Relaxed structures from a DFT study of these cases:
- an O vacancy with added H near the interface of amorphous Al2O3 on amorphous InGa3Zn2O8
- an O vacancy near the interface of amorphous Al2O3 on amorphous InGa3Zn2O8

They can include metastable forms and reference structures, such as a clean host or a free molecule. Learned potentials proposed many of the starting structures, and made any amorphous part.

A periodic cell (Al52Ga30HIn10O157Zn20, charge +1), relaxed in r2SCAN:
270
Lattice="11 0 0 0 11 0 0 0 25.3497" pbc="T T T"
Ga 8.33 4.21 0.207
In 2.494 3.844 0.322
O 7.966 9.162 0.325
O 0.352 9.946 0.307
Zn 6.994 10.946 0.366
Al 7.434 7.457 0.487
Zn 3.613 0.687 0.647
H 5.917 6.761 0.637
Ga 5.47 5.018 0.959
Ga 3.199 7.251 1.027
Ga 9.698 9.211 0.985
O 3.658 5.446 1.077
O 8.537 5.992 1.063
O 5.754 3.108 1.192
In 10.9 6.261 1.265
O 1.427 7.772 1.266
O 9.05 3.32 1.594
O 2.957 2.308 1.659
Zn 10.947 2.935 1.674
O 0.313 1.06 1.75
O 3.325 10.156 1.765
Zn 1.494 9.775 1.935
O 6.208 0.249 2.138
O 9.085 10.536 2.215
O 0.578 4.593 2.418
O 9.887 7.834 2.432
Ga 6.081 2.006 2.585
O 3.996 7.756 2.638
O 7.146 7.934 2.563
O 5.937 5.439 2.767
Zn 8.395 6.454 3.039
Ga 10.345 0.416 3.217
Ga 5.621 7.217 3.308
In 7.386 9.96 3.328
Ga 2.859 2.033 3.446
Zn 8.687 3.658 3.409
Ga 3.982 9.935 3.444
O 0.485 9.897 3.653
O 4.701 2.498 3.844
O 7.352 2.331 3.861
Zn 4.793 4.512 3.96
O 1.028 6.79 3.962
Ga 10.813 8.152 4.019
Ga 1.269 4.867 4.106
O 2.997 0.389 4.18
O 9.999 1.884 4.319
Zn 2.877 7.168 4.304
O 5.579 9.632 4.305
O 8.656 5.239 4.437
O 1.794 3.007 4.532
O 3.145 5.252 4.697
O 8.656 10.628 4.924
O 3.142 8.928 4.97
O 5.321 7.169 5.131
Ga 8.28 1.454 5.239
Zn 1.779 10.338 5.183
Ga 5.424 2.365 5.598
O 9.976 7.971 5.614
O 5.886 4.17 5.654
O 0.501 4.7 5.828
Zn 10.635 2.946 5.914
Ga 4.829 8.834 5.966
O 6.624 1.093 6.119
In 7.732 4.939 6.362
Zn 4.742 5.854 6.384
O 8.716 2.815 6.527
In 2.403 3.858 6.544
Zn 10.715 6.323 6.612
O 3.971 2.401 6.736
In 9.03 9.494 6.686
O 0.62 10.27 6.665
O 4.561 10.444 6.94
O 6.97 9.085 7.099
O 0.914 2.474 7.442
O 1.324 7.052 7.439
O 9.188 5.71 7.534
Ga 6.327 10.788 7.489
O 6.252 6.004 7.63
Zn 1.457 0.608 7.747
O 3.608 5.088 7.744
O 4.229 8.023 7.736
Ga 0.845 8.74 7.773
O 8.681 0.156 8.089
Ga 4.388 1.91 8.455
In 8.009 2.207 8.523
O 10.093 8.845 8.452
Ga 3.841 9.769 8.588
O 6.084 1.211 8.716
Zn 2.851 6.712 8.706
O 3.109 0.693 8.849
In 6.151 7.789 8.796
Ga 5.399 4.818 8.93
O 2.039 9.447 8.931
O 7.107 4.019 9.008
Ga 0.351 2.731 9.231
Zn 8.776 5.126 9.318
O 5.525 9.753 9.509
O 0.219 0.835 9.637
O 9.631 3.212 9.551
O 4.462 3.29 9.655
O 1.595 3.953 9.819
Ga 9.546 10.912 9.776
Ga 9.508 7.901 9.925
O 4.846 6.295 9.956
O 7.784 7.301 9.957
Zn 1.899 0.003 10.341
O 10.077 6.237 10.389
Zn 6.268 0.264 10.574
O 8.194 1.016 10.552
O 2.119 6.912 10.623
Ga 3.054 3.339 10.834
O 9.79 9.472 10.978
In 0.751 5.393 11.213
O 3.02 9.798 11.312
O 2.41 1.723 11.462
In 9.158 2.593 11.697
Zn 7.839 6.322 11.751
Ga 4.422 6.363 11.764
Ga 2.2 8.295 11.885
O 5.291 1.046 12.049
O 3.524 4.665 12.041
O 0.002 3.531 12.069
O 8.194 4.465 12.115
O 6.07 6.93 12.383
Zn 3.663 0.163 12.525
O 10.281 1.038 12.795
Ga 1.055 1.539 12.769
Ga 9.858 9.118 12.846
O 3.489 7.471 12.972
O 8.499 7.854 12.95
O 0.632 8.337 12.979
O 0.67 5.654 13.304
Ga 6.178 1.878 13.395
O 1.958 0.049 13.48
Ga 6.739 8.258 13.528
O 8.026 2.113 13.602
O 5.988 3.691 13.654
Zn 4.104 4.134 13.773
Al 7.83 4.105 13.815
O 6.571 10.057 13.754
Al 0.169 4.066 13.857
O 1.389 2.779 14.026
Al 0.724 7.081 14.277
O 9.724 10.027 14.438
Ga 9.454 0.941 14.576
O 9.537 4.019 14.579
O 7.51 5.625 14.772
Al 3.759 7.515 14.806
O 4.215 5.717 15.006
O 5.527 1.376 15.106
O 5.778 7.629 15.076
O 3.398 9.316 15.08
Al 2.031 10.484 15.123
O 2.113 6.837 15.278
O 10.354 7.298 15.329
Al 6.492 10.858 15.297
O 3.32 3.445 15.517
Al 5.892 5.805 15.612
Al 8.79 6.511 15.719
Al 1.527 2.519 15.807
O 0.849 4.306 15.84
O 8.085 0.386 15.9
O 10.573 1.911 15.872
Al 2.553 5.155 15.857
O 2.348 0.957 16.036
Al 9.981 9.01 15.953
O 0.715 9.673 16.032
O 8.292 8.235 16.075
Al 4.831 2.714 16.163
Al 9.86 3.577 16.37
O 5.865 4.142 16.465
O 5.773 9.823 16.502
Al 6.623 8.233 16.725
Al 4.109 9.373 16.72
O 9.05 5.199 16.919
O 8.164 2.884 16.953
O 4.121 7.663 17.022
O 6.745 6.393 17.163
Al 7.381 4.438 17.354
Al 8.056 1.221 17.467
O 2.654 5.318 17.607
O 4.408 1.968 17.662
O 2.979 10.209 17.662
O 1.641 2.588 17.756
Al 1.218 9.642 17.761
Al 2.782 1.044 17.906
O 10.271 9.138 18.098
O 10.416 3.488 18.186
Al 2.95 6.993 18.156
O 1.487 7.974 18.216
O 6.631 0.629 18.325
Al 1.286 4.35 18.353
O 6.936 8.57 18.448
O 9.446 0.821 18.491
Al 0.014 1.816 18.52
O 1 0.233 18.57
O 0.215 5.747 18.602
Al 9.552 5.082 18.944
Al 7.336 6.867 18.919
Al 10.849 7.462 18.946
O 7.601 4.804 19.075
O 9.086 6.893 19.075
Al 5.241 1.583 19.213
Al 6.477 10.09 19.374
Al 9.524 10.244 19.353
O 3.501 0.961 19.662
O 4.85 9.36 19.717
O 3.528 6.83 19.802
O 6.072 2.939 20.133
O 1.97 4.259 20.081
O 6.044 6.467 20.077
O 0.565 1.914 20.234
O 8.037 10.035 20.26
Al 1.077 0.162 20.461
Al 6.248 4.729 20.511
O 5.837 0.493 20.625
O 2.202 9.749 20.594
O 9.859 4.727 20.675
O 0.299 7.529 20.666
Al 4.992 7.836 20.696
Al 3.861 10.498 20.66
Al 3.028 5.508 20.835
O 10.53 10.338 20.765
Al 1.376 3.045 21.251
O 4.473 4.636 21.401
Al 6.68 1.844 21.482
Al 0.134 5.862 21.496
Al 1.85 8.153 21.551
O 6.333 8.499 21.737
O 1.875 6.239 21.943
Al 7.677 9.526 21.936
O 8.351 2.35 22.045
O 7.27 4.914 22.03
O 3.69 8.17 21.965
Al 8.957 4.232 22.153
O 1.092 0.432 22.26
O 2.768 2.491 22.258
O 0.451 3.957 22.407
O 3.98 10.974 22.442
Al 10.72 10.195 22.576
Al 4.233 3.409 22.658
O 9.2 9.063 22.731
O 5.721 2.471 22.837
O 9.936 6.072 22.77
O 7.181 0.051 22.878
Al 2.562 0.859 23.023
O 0.915 8.86 23.043
Al 6.616 5.807 23.433
Al 8.5 1.292 23.511
Al 9.358 7.491 23.544
Al 5.406 10.713 23.482
O 5.028 6.354 23.602
Al 4.365 7.949 23.588
O 10.051 0.47 23.894
O 9.286 3.914 23.995
Al 0.051 4.046 24.073
O 7.752 6.978 24.115
O 5.355 9.205 24.289
O 4.125 3.456 24.428
O 2.161 0.62 24.692
Al 5.844 2.559 24.727
O 2.916 7.958 24.683
O 6.639 4.512 24.787
Al 1.129 8.425 24.773
O 5.208 0.829 24.882
O 7.574 1.801 24.912
O 10.372 7.736 25.013
O 0.562 2.656 25.068
O 0.918 5.208 25.072
Al 0.442 0.803 25.215

A periodic cell (Al52Ga30HIn10O157Zn20, charge +3), relaxed in r2SCAN:
270
Lattice="11 0 0 0 11 0 0 0 25.3497" pbc="T T T"
Ga 8.313 3.959 0.212
Zn 7.008 10.898 0.218
O 7.983 9.125 0.335
O 0.405 9.962 0.309
In 2.541 3.874 0.376
Zn 3.717 0.661 0.594
H 5.977 6.788 0.635
Al 7.556 7.374 0.587
Ga 5.542 5.035 1.014
O 3.744 5.5 0.985
Ga 3.301 7.312 1.033
Ga 9.75 9.2 0.984
O 8.606 5.892 1.081
O 5.78 3.102 1.209
In 10.984 6.238 1.246
O 1.521 7.755 1.194
O 3.067 2.28 1.622
O 9.158 3.257 1.641
O 3.414 10.106 1.687
O 0.428 1.026 1.821
Zn 0.04 2.907 1.758
O 6.271 0.231 2.014
Zn 1.554 9.942 1.958
O 9.162 10.543 2.182
O 0.805 4.574 2.328
O 9.959 7.809 2.404
Ga 6.109 1.955 2.582
O 4.092 7.766 2.65
O 7.246 7.877 2.558
O 5.982 5.425 2.798
Zn 8.493 6.38 3.046
In 7.447 9.959 3.245
Ga 10.377 0.384 3.28
Ga 5.712 7.211 3.343
Ga 2.917 1.996 3.414
Zn 8.737 3.571 3.448
Ga 4.042 9.855 3.396
O 0.538 9.873 3.662
O 7.393 2.24 3.842
O 4.75 2.444 3.847
O 1.099 6.771 3.905
Zn 4.863 4.465 3.995
Ga 10.877 8.126 4.003
O 3.019 0.319 4.075
Ga 1.364 4.848 4.076
O 5.664 9.605 4.239
O 10.031 1.881 4.339
Zn 2.935 7.157 4.338
O 8.71 5.171 4.445
O 1.866 2.99 4.492
O 3.215 5.248 4.691
O 8.723 10.598 4.879
O 3.248 8.906 4.968
O 5.426 7.148 5.15
Zn 1.877 10.296 5.194
Ga 8.3 1.408 5.262
Ga 5.443 2.297 5.617
O 10.019 7.929 5.587
O 5.918 4.103 5.67
O 0.548 4.69 5.779
Zn 10.625 2.975 5.931
Ga 4.977 8.839 5.964
O 6.658 1.045 6.144
In 7.745 4.922 6.352
Zn 4.76 5.853 6.386
O 8.723 2.788 6.535
In 2.425 3.831 6.534
Zn 10.748 6.285 6.609
In 9.002 9.416 6.638
O 3.965 2.352 6.721
O 0.691 10.25 6.651
O 4.613 10.441 6.93
O 6.935 9.022 7.031
O 0.911 2.483 7.436
O 9.213 5.675 7.519
O 1.329 7.038 7.458
O 6.273 5.955 7.628
Ga 6.385 10.752 7.568
Zn 1.458 0.628 7.711
O 3.622 5.064 7.726
O 4.263 8.002 7.714
Ga 0.86 8.736 7.776
O 8.56 0.081 8.064
Ga 4.371 1.88 8.448
O 10.087 8.864 8.432
In 7.98 2.204 8.511
Ga 3.851 9.747 8.538
O 6.068 1.221 8.734
Zn 2.889 6.713 8.675
O 3.091 0.659 8.838
In 6.152 7.741 8.796
Ga 5.402 4.781 8.932
O 2.074 9.371 8.961
O 7.108 4.005 9.084
Ga 0.331 2.718 9.228
Zn 8.785 5.123 9.314
O 9.607 3.186 9.533
O 5.567 9.75 9.46
O 0.186 0.802 9.59
O 4.44 3.264 9.648
Ga 9.514 10.87 9.726
O 1.587 3.938 9.799
O 4.839 6.271 9.925
O 7.804 7.232 9.936
Ga 9.519 7.873 9.896
O 10.161 6.234 10.319
Zn 1.867 10.972 10.31
O 8.178 0.984 10.531
Zn 6.237 0.269 10.583
O 2.255 6.898 10.694
Ga 3.037 3.314 10.82
O 9.759 9.446 10.955
In 0.807 5.401 11.184
O 2.979 9.825 11.353
O 2.359 1.726 11.481
In 9.082 2.579 11.656
Zn 7.714 6.311 11.743
Ga 4.264 6.403 11.698
Ga 2.161 8.334 11.932
O 5.247 1.064 12.044
O 10.953 3.516 11.979
O 3.441 4.662 12.029
O 8.19 4.48 12.145
O 5.949 6.959 12.338
Zn 3.6 0.214 12.533
O 10.221 1.09 12.82
Ga 1.001 1.571 12.784
Ga 9.778 9.089 12.811
O 8.405 7.849 12.937
O 3.413 7.479 13.024
O 0.568 8.321 12.985
O 0.613 5.622 13.299
Ga 6.122 1.893 13.394
O 1.885 0.086 13.502
Ga 6.637 8.268 13.487
O 7.97 2.122 13.622
O 5.948 3.707 13.655
Al 0.007 4.043 13.698
Zn 4.078 4.174 13.747
Al 7.778 4.109 13.828
O 6.506 10.066 13.752
O 1.219 2.826 14.088
Al 0.672 7.05 14.27
O 9.647 10.035 14.391
Ga 9.383 0.954 14.579
O 9.496 4.021 14.614
O 7.461 5.626 14.795
Al 3.69 7.511 14.829
O 4.166 5.719 15.022
O 5.473 1.391 15.108
O 5.729 7.645 15.076
O 3.29 9.316 15.097
Al 1.931 10.488 15.127
O 2.042 6.799 15.308
O 10.287 7.288 15.302
Al 6.432 10.872 15.287
O 3.262 3.425 15.482
Al 5.842 5.819 15.619
Al 8.731 6.51 15.742
Al 1.429 2.497 15.849
O 8.016 0.377 15.941
O 10.488 1.884 15.934
Al 2.521 5.113 15.855
Al 9.91 9.009 15.861
O 2.283 0.94 16.061
O 0.825 4.267 16.132
O 8.253 8.244 16.113
O 0.614 9.687 16.067
Al 4.773 2.725 16.158
Al 9.811 3.564 16.404
O 5.804 4.156 16.477
O 5.703 9.86 16.509
Al 6.556 8.262 16.711
Al 4.035 9.409 16.703
O 8.084 2.873 17.036
O 8.977 5.187 16.953
O 4.077 7.695 17.013
O 6.673 6.425 17.182
Al 7.303 4.436 17.385
Al 8.001 1.198 17.516
O 2.676 5.287 17.598
O 4.379 1.974 17.675
O 2.932 10.203 17.724
O 1.589 2.522 17.814
Al 1.139 9.64 17.801
Al 2.748 1.039 17.918
Al 2.877 6.966 18.063
O 10.34 3.473 18.224
Al 1.203 4.342 18.192
O 1.457 7.968 18.227
O 10.27 9.135 18.23
O 6.852 8.601 18.449
O 6.587 0.622 18.483
O 0.935 0.22 18.635
O 9.363 0.786 18.577
Al 10.95 1.805 18.554
O 0.184 5.763 18.574
Al 9.528 5.105 18.918
Al 7.306 6.907 18.911
Al 10.807 7.467 18.947
O 7.478 4.894 19.104
O 9.046 6.904 19.053
Al 5.204 1.611 19.236
Al 6.484 10.077 19.448
Al 9.486 10.205 19.434
O 3.565 0.92 19.69
O 3.522 6.749 19.699
O 4.884 9.399 19.896
O 1.91 4.242 20.015
O 6.058 2.987 20.106
O 0.477 1.91 20.276
O 6.105 6.644 20.252
O 8.003 9.84 20.35
Al 0.951 0.172 20.502
Al 6.237 4.818 20.542
Al 4.752 7.754 20.529
O 9.825 4.777 20.648
O 2.064 9.721 20.576
O 0.215 7.535 20.687
Al 3.681 10.44 20.681
Al 2.971 5.445 20.758
O 6.013 0.513 20.933
O 10.413 10.388 20.897
Al 1.321 3.072 21.213
Al 6.835 2.038 21.401
O 4.463 4.648 21.378
Al 0.106 5.853 21.47
Al 1.735 8.142 21.55
O 1.863 6.243 21.871
O 3.626 8.171 21.865
O 8.443 2.477 22.012
O 7.255 4.909 22.068
Al 7.876 9.719 22.106
O 2.725 2.545 22.236
Al 9.011 4.326 22.178
O 6.349 8.773 22.237
O 1.082 0.44 22.284
O 3.874 0.038 22.376
O 0.412 3.986 22.384
Al 4.227 3.39 22.623
Al 10.761 10.232 22.699
O 5.702 2.329 22.784
O 9.902 6.047 22.768
O 9.298 9.072 22.87
O 7.464 0.194 23.031
Al 5.55 0.26 22.962
Al 2.523 0.93 23.038
O 0.97 8.861 23.081
O 5.615 9.341 23.411
Al 6.651 5.817 23.493
O 5.092 6.468 23.517
Al 4.326 7.982 23.455
Al 8.658 1.533 23.563
Al 9.401 7.464 23.61
O 10.123 0.572 23.976
O 9.345 3.833 23.999
Al 0.112 4.032 24.086
O 7.793 6.974 24.163
O 4.156 3.409 24.389
O 2.207 0.64 24.705
O 5.319 0.754 24.747
O 3.111 8.182 24.711
Al 5.834 2.587 24.762
O 6.634 4.529 24.801
Al 1.212 8.469 24.823
O 7.622 2.05 24.914
O 0.998 5.234 25.004
O 10.434 7.734 25.036
O 0.635 2.677 25.114
Al 0.506 0.834 25.279

A periodic cell (Al52Ga30HIn10O157Zn20, charge +3), relaxed in r2SCAN:
270
Lattice="11 0 0 0 11 0 0 0 25.3497" pbc="T T T"
O 7.924 9.516 0.069
O 0.202 9.997 0.202
Ga 8.459 3.843 0.306
In 2.436 3.803 0.426
Zn 7.693 0.426 0.693
Zn 3.649 0.672 0.669
Ga 5.449 4.732 0.947
Ga 9.564 9.107 0.889
Ga 3.237 8.151 1.011
O 3.706 5.452 1.06
O 5.783 2.908 1.165
O 9.147 5.36 1.215
In 0.091 6.225 1.263
O 1.387 7.962 1.265
O 3.233 9.985 1.606
O 3.042 2.23 1.676
O 8.997 2.717 1.681
O 0.358 0.962 1.822
Zn 10.927 2.87 1.81
Zn 1.292 10.068 1.936
H 3.582 5.766 1.969
O 6.29 0.244 2.097
O 8.987 10.539 2.113
O 0.958 4.44 2.26
O 9.842 7.808 2.282
O 4.138 7.824 2.554
Ga 6.018 1.928 2.682
O 5.837 5.388 2.68
Zn 8.387 6.366 2.73
O 7.188 7.882 2.829
Ga 10.191 0.364 3.27
Zn 8.676 3.574 3.359
Ga 5.636 7.149 3.379
Ga 3.875 9.661 3.407
In 7.306 9.883 3.37
Ga 2.842 1.939 3.463
O 0.339 9.861 3.662
O 2.86 0.192 3.927
O 4.644 2.458 3.891
O 0.933 6.704 3.871
Ga 10.708 8.082 3.9
O 7.245 2.358 3.97
Zn 4.773 4.516 4.045
Ga 1.306 4.781 4.048
O 9.95 1.893 4.322
O 8.596 5.196 4.292
O 5.468 9.678 4.328
O 1.781 2.905 4.545
O 3.082 5.233 4.729
O 8.676 10.635 4.851
O 3.058 8.813 4.995
Zn 1.705 10.279 5.126
Zn 2.357 7.051 5.236
O 5.321 7.116 5.189
Ga 8.249 1.442 5.268
O 9.909 7.947 5.522
Ga 5.459 2.339 5.619
O 5.863 4.164 5.671
O 0.472 4.67 5.75
Zn 10.596 2.937 5.936
Ga 4.801 8.803 5.948
O 6.621 1.03 6.156
In 7.755 4.946 6.233
O 8.68 2.803 6.55
In 2.387 3.809 6.528
Zn 4.768 5.828 6.489
Zn 10.644 6.317 6.482
O 0.604 10.277 6.645
O 3.976 2.366 6.727
In 9.043 9.477 6.66
O 4.531 10.392 6.942
O 1.429 7.11 7.029
O 6.987 9.061 7.082
O 0.903 2.459 7.435
O 9.197 5.638 7.476
Ga 6.291 10.73 7.532
Zn 1.457 0.598 7.725
O 3.495 5.103 7.711
O 6.302 5.891 7.697
O 4.25 7.963 7.749
Ga 0.876 8.713 7.685
O 8.737 0.107 8.112
O 10.137 8.635 8.321
Ga 4.376 1.882 8.449
In 8.013 2.179 8.538
Ga 3.833 9.725 8.594
O 6.081 1.202 8.719
O 3.098 0.65 8.837
Zn 2.915 6.671 8.754
In 6.187 7.76 8.77
O 2.039 9.352 8.902
Ga 5.53 4.771 9.066
Ga 0.381 2.706 9.237
O 7.176 3.961 9.248
Zn 8.823 5.08 9.278
O 9.662 3.168 9.548
O 5.553 9.75 9.459
O 0.245 0.813 9.642
O 4.458 3.288 9.621
O 1.602 3.946 9.823
Ga 9.555 10.94 9.818
Ga 9.536 7.875 9.876
O 4.858 6.267 9.974
O 7.799 7.328 9.958
Zn 1.892 10.967 10.33
O 10.072 6.2 10.365
Zn 6.263 0.256 10.578
O 8.186 1.011 10.564
O 2.056 6.905 10.553
Ga 3.068 3.339 10.825
O 9.849 9.448 10.919
In 0.737 5.366 11.216
O 3.038 9.775 11.27
O 2.424 1.722 11.444
In 9.144 2.608 11.691
Zn 7.891 6.324 11.733
Ga 4.483 6.332 11.794
Ga 2.205 8.269 11.834
O 3.552 4.653 12.037
O 5.296 1.037 12.052
O 0.009 3.506 12.082
O 8.231 4.478 12.15
O 6.115 6.913 12.396
Zn 3.648 0.171 12.489
Ga 1.039 1.557 12.728
O 10.27 1.024 12.766
Ga 9.887 9.121 12.806
O 3.489 7.449 12.932
O 8.531 7.86 12.933
O 0.652 8.323 12.957
O 0.681 5.635 13.306
O 1.939 0.048 13.434
Ga 6.188 1.87 13.397
Ga 6.774 8.258 13.523
O 8.036 2.109 13.618
O 6.004 3.685 13.652
Zn 4.119 4.093 13.763
Al 7.833 4.108 13.831
O 6.6 10.054 13.756
Al 0.168 4.054 13.875
O 1.373 2.751 14.032
Al 0.731 7.074 14.263
O 9.724 10.025 14.408
Ga 9.451 0.936 14.558
O 9.535 4.028 14.61
O 7.511 5.622 14.798
Al 3.76 7.504 14.762
O 4.216 5.704 14.978
O 3.377 9.306 15.044
O 5.541 1.377 15.116
O 5.772 7.628 15.063
Al 2.012 10.48 15.069
O 2.12 6.828 15.275
O 10.362 7.291 15.322
Al 6.509 10.863 15.293
O 3.33 3.414 15.499
Al 5.885 5.801 15.611
Al 8.803 6.501 15.718
Al 1.52 2.488 15.803
O 0.857 4.288 15.836
Al 2.559 5.119 15.806
O 8.097 0.382 15.918
O 10.556 1.9 15.887
Al 9.974 9.009 15.911
O 2.349 0.923 16.032
O 0.713 9.671 16.01
O 8.292 8.223 16.072
Al 4.838 2.703 16.176
Al 9.838 3.562 16.382
O 5.854 4.144 16.48
O 5.766 9.834 16.488
Al 6.609 8.235 16.698
Al 4.098 9.384 16.666
O 8.151 2.901 17.015
O 9.032 5.202 16.956
O 4.118 7.678 17.014
O 6.705 6.402 17.185
Al 7.347 4.456 17.395
Al 8.066 1.223 17.48
O 2.659 5.278 17.555
O 4.419 1.967 17.693
O 1.644 2.568 17.744
Al 1.229 9.659 17.728
O 3.021 10.2 17.694
Al 2.799 1.038 17.901
Al 2.881 6.963 18.025
O 10.287 9.157 18.107
O 10.437 3.505 18.188
O 1.487 7.999 18.207
Al 1.273 4.34 18.301
O 6.645 0.649 18.369
O 6.894 8.59 18.423
O 9.449 0.823 18.521
Al 0.023 1.817 18.524
O 0.249 5.786 18.545
O 1.02 0.226 18.57
Al 9.582 5.139 18.884
Al 7.337 6.904 18.917
Al 10.847 7.491 18.916
O 9.089 6.934 19.025
O 7.537 4.898 19.121
Al 5.25 1.634 19.268
Al 6.502 10.111 19.353
Al 9.547 10.24 19.361
O 3.484 0.972 19.701
O 3.482 6.744 19.681
O 4.968 9.336 19.926
O 1.97 4.244 20.055
O 0.596 1.917 20.226
O 6.057 2.992 20.193
O 6.115 6.632 20.243
O 8.033 9.918 20.258
Al 1.138 0.165 20.435
Al 4.735 7.705 20.478
Al 6.272 4.787 20.586
O 9.91 4.861 20.614
O 2.276 9.721 20.62
O 5.816 0.522 20.671
O 0.266 7.558 20.659
Al 3.933 10.561 20.708
Al 2.992 5.475 20.803
O 10.547 10.392 20.782
Al 1.409 3.032 21.251
Al 6.807 1.887 21.531
O 4.471 4.737 21.464
Al 0.156 5.884 21.473
Al 1.776 8.197 21.543
O 8.444 2.751 21.848
O 1.889 6.3 21.904
O 3.812 8.014 21.976
Al 7.922 10.014 22.007
Al 8.989 4.433 22.081
O 7.271 5.058 22.107
O 1.171 0.481 22.221
O 2.829 2.541 22.311
O 0.508 4.005 22.382
O 7.736 0.631 22.539
O 3.91 10.865 22.514
Al 10.773 10.33 22.605
Al 4.283 3.487 22.729
O 9.907 6.041 22.773
O 9.27 9.175 22.782
O 6.485 9.433 22.841
O 5.777 2.56 22.869
O 0.893 8.912 23.017
Al 2.586 0.91 23.058
Al 8.791 1.817 23.387
Al 9.396 7.532 23.485
Al 6.711 5.745 23.622
Al 4.13 7.62 23.639
Al 5.171 10.405 23.617
O 10.174 0.717 23.841
O 5.104 6.248 23.865
O 9.367 3.71 23.968
O 7.706 7.168 23.973
Al 0.12 4.051 24.065
Al 6.842 8.618 24.413
O 4.198 3.499 24.533
O 2.717 7.921 24.599
O 2.167 0.638 24.717
Al 5.828 2.366 24.697
O 5.07 8.869 24.67
O 5.197 0.685 24.808
O 7.653 1.984 24.839
Al 0.985 8.478 24.77
O 6.841 4.657 25.038
O 1.033 5.236 24.974
O 10.323 7.715 24.976
Al 0.435 0.845 25.218
O 0.59 2.695 25.16
